Relaxed surfaces of TeMg (P-3m1)

Miller indices refer to the conventional cell with roughly a = 4.3 Å, c = 15.0 Å. A slab's termination, or an adsorbate's site, needn't be the most stable one. Unless it was free, the lattice is the bulk crystal's, which may come from another functional.

A (10-12) slab (16 Mg and 16 Te atoms), relaxed in r2SCAN+rVV10 with the first 12 atoms held:
32
Lattice="4.3482 0 0 0 16.7953 0 0 0 26.5393" pbc="T T F"
Te 0 2.905 10.804
Mg 2.174 11.544 10.925
Mg 0 0.185 12.248
Te 2.174 8.825 12.37
Mg 2.174 3.735 12.625
Te 0 12.178 12.648
Mg 2.174 6.306 13.914
Te 0 14.658 13.892
Te 2.174 1.216 14.17
Mg 0 9.856 14.291
Mg 2.174 15.292 15.614
Te 0 7.136 15.735
Te 0 1.806 6.918
Mg 2.174 7.902 7.569
Mg 0 12.005 7.772
Te 0 9.317 8.156
Mg 0 4.052 8.377
Mg 2.174 1.126 8.604
Te 2.174 13.193 8.612
Te 2.174 5.782 9.102
Mg 0 7.642 10.707
Te 2.174 16.163 10.689
Mg 0 2.399 15.832
Te 2.174 10.674 15.851
Te 2.174 4.259 17.437
Mg 2.174 8.915 17.935
Te 2.174 13.643 17.927
Mg 0 5.989 18.162
Te 0 0.724 18.383
Mg 0 14.831 18.767
Mg 2.174 2.139 18.97
Te 0 8.235 19.621

A (10-13) slab (16 Mg and 16 Te atoms), relaxed in r2SCAN+rVV10 with the first 12 atoms held:
32
Lattice="4.3482 0 0 2.1741 18.7878 0 0 0 25.9477" pbc="T T F"
Mg 2.174 4.882 10.83
Mg 4.348 15.683 11.103
Mg 4.348 8.307 11.836
Mg 4.348 0.32 12.109
Te 4.348 13.103 12.303
Te 4.348 5.373 12.77
Te 2.174 16.353 13.178
Te 2.174 8.622 13.644
Mg 4.348 2.618 13.839
Mg 2.174 13.418 14.111
Mg 2.174 6.043 14.845
Mg 4.348 16.844 15.118
Te 4.348 1.777 6.965
Te 2.174 13.083 8.09
Te 2.174 5.818 8.211
Mg 4.348 7.436 8.421
Mg 2.174 18.306 8.434
Mg 2.174 2.491 8.515
Te 2.174 15.557 9.253
Te 4.348 9.858 9.652
Te 4.348 18.715 10.285
Mg 2.174 11.718 10.45
Mg 4.348 10.008 15.498
Te 2.174 3.01 15.662
Te 2.174 11.868 16.296
Te 4.348 6.169 16.694
Mg 2.174 0.447 17.432
Mg 4.348 3.42 17.514
Mg 2.174 14.29 17.527
Te 4.348 15.908 17.736
Te 4.348 8.643 17.858
Te 4.348 1.161 18.983
